Relaxed surfaces of YCu (Cmcm)

Miller indices refer to the conventional cell with roughly a = 3.7 Å, b = 10.3 Å, c = 4.4 Å. A slab's termination, or an adsorbate's site, needn't be the most stable one. Unless it was free, the lattice is the bulk crystal's, which may come from another functional.

A (010) slab (6 Cu and 6 Y atoms), relaxed in r2SCAN:
12
Lattice="3.7548 0 0 0 4.483 0 0 0 28.3862" pbc="T T F"
Y 0 1.121 7.726
Cu 1.877 3.362 8.368
Cu 1.877 1.121 9.781
Y 0 3.362 10.499
Y 1.877 1.121 12.768
Cu 0 3.362 13.48
Cu 0 1.121 14.906
Y 1.877 3.362 15.618
Y 0 1.121 17.887
Cu 1.877 3.362 18.606
Cu 1.877 1.121 20.018
Y 0 3.362 20.661
